Relaxed structures: BeCu2SiS4

Biaxial strain was applied to BeCu2SiS4 in the (100) plane. Positive strain is tensile. Indices refer to the conventional cell of the ordered crystal (I-42m). The atoms and the rest of the lattice relaxed, so that the only stress is the imposed one.

BeCu2SiS4 (I-42m), relaxed in r2SCAN+D4:
{"group": "I-42m", "cell": {"a": 4.985, "c": 10.556}, "sites": [["Be", "2a", 0, 0, 0], ["Cu", "4d", 0, 0.5, 0.25], ["S", "8i", 0.2488, 0.2488, 0.8841], ["Si", "2b", 0, 0, 0.5]]}

BeCu2SiS4 (I-42m), +1% biaxial strain in the (100) plane, relaxed in r2SCAN:
{"group": "I222", "cell": {"a": 4.95, "b": 5.056, "c": 10.703}, "sites": [["Be", "2a", 0, 0, 0], ["Cu", "4j", 0, 0.5, 0.2501], ["S", "8k", 0.2493, 0.2496, 0.8844], ["Si", "2c", 0, 0, 0.5]]}

BeCu2SiS4 (I-42m), +1% biaxial strain in the (100) plane, relaxed in PBEsol:
{"group": "I222", "cell": {"a": 4.928, "b": 5.037, "c": 10.573}, "sites": [["Be", "2a", 0, 0, 0], ["Cu", "4j", 0, 0.5, 0.25], ["S", "8k", 0.2475, 0.2478, 0.8829], ["Si", "2c", 0, 0, 0.5]]}

BeCu2SiS4 (I-42m), +1% biaxial strain in the (100) plane, relaxed in r2SCAN+D4:
{"group": "I222", "cell": {"a": 4.929, "b": 5.035, "c": 10.661}, "sites": [["Be", "2a", 0, 0, 0], ["Cu", "4j", 0, 0.5, 0.25], ["S", "8k", 0.2489, 0.2491, 0.8843], ["Si", "2c", 0, 0, 0.5]]}

BeCu2SiS4 (I-42m), +2% biaxial strain in the (100) plane, relaxed in r2SCAN:
{"group": "I222", "cell": {"a": 4.893, "b": 5.106, "c": 10.809}, "sites": [["Be", "2a", 0, 0, 0], ["Cu", "4j", 0, 0.5, 0.2501], ["S", "8k", 0.2494, 0.2498, 0.8847], ["Si", "2c", 0, 0, 0.5]]}

BeCu2SiS4 (I-42m), +2% biaxial strain in the (100) plane, relaxed in PBEsol:
{"group": "I222", "cell": {"a": 4.87, "b": 5.087, "c": 10.677}, "sites": [["Be", "2a", 0, 0, 0], ["Cu", "4j", 0, 0.5, 0.25], ["S", "8k", 0.2476, 0.248, 0.8831], ["Si", "2c", 0, 0, 0.5]]}

BeCu2SiS4 (I-42m), +2% biaxial strain in the (100) plane, relaxed in r2SCAN+D4:
{"group": "I222", "cell": {"a": 4.872, "b": 5.085, "c": 10.767}, "sites": [["Be", "2a", 0, 0, 0], ["Cu", "4j", 0, 0.5, 0.2501], ["S", "8k", 0.249, 0.2494, 0.8845], ["Si", "2c", 0, 0, 0.5]]}

BeCu2SiS4 (I-42m), +3% biaxial strain in the (100) plane, relaxed in r2SCAN:
{"group": "I222", "cell": {"a": 4.837, "b": 5.156, "c": 10.915}, "sites": [["Be", "2a", 0, 0, 0], ["Cu", "4j", 0, 0.5, 0.25], ["S", "8k", 0.2496, 0.2501, 0.8849], ["Si", "2c", 0, 0, 0.5]]}

BeCu2SiS4 (I-42m), +3% biaxial strain in the (100) plane, relaxed in PBEsol:
{"group": "I222", "cell": {"a": 4.81, "b": 5.136, "c": 10.782}, "sites": [["Be", "2a", 0, 0, 0], ["Cu", "4j", 0, 0.5, 0.2499], ["S", "8k", 0.2477, 0.2482, 0.8833], ["Si", "2c", 0, 0, 0.5]]}

BeCu2SiS4 (I-42m), +3% biaxial strain in the (100) plane, relaxed in r2SCAN+D4:
{"group": "I222", "cell": {"a": 4.814, "b": 5.135, "c": 10.872}, "sites": [["Be", "2a", 0, 0, 0], ["Cu", "4j", 0, 0.5, 0.25], ["S", "8k", 0.2491, 0.2496, 0.8848], ["Si", "2c", 0, 0, 0.5]]}

BeCu2SiS4 (I-42m), +3% biaxial strain in the (100) plane, other dimensions held, relaxed in r2SCAN:
{"group": "I222", "cell": {"a": 5.006, "b": 5.156, "c": 10.915}, "sites": [["Be", "2a", 0, 0, 0], ["Cu", "4j", 0, 0.5, 0.25], ["S", "8k", 0.2489, 0.2486, 0.385], ["Si", "2c", 0, 0, 0.5]]}

BeCu2SiS4 (I-42m), +3% biaxial strain in the (100) plane, other dimensions held, relaxed in PBEsol:
{"group": "I222", "cell": {"a": 4.987, "b": 5.136, "c": 10.782}, "sites": [["Be", "2a", 0, 0, 0], ["Cu", "4j", 0, 0.5, 0.25], ["S", "8k", 0.2493, 0.2496, 0.8833], ["Si", "2c", 0, 0, 0.5]]}

BeCu2SiS4 (I-42m), +3% biaxial strain in the (100) plane, other dimensions held, relaxed in r2SCAN+D4:
{"group": "I222", "cell": {"a": 4.985, "b": 5.135, "c": 10.872}, "sites": [["Be", "2a", 0, 0, 0], ["Cu", "4j", 0, 0.5, 0.25], ["S", "8k", 0.2494, 0.2491, 0.3849], ["Si", "2c", 0, 0, 0.5]]}
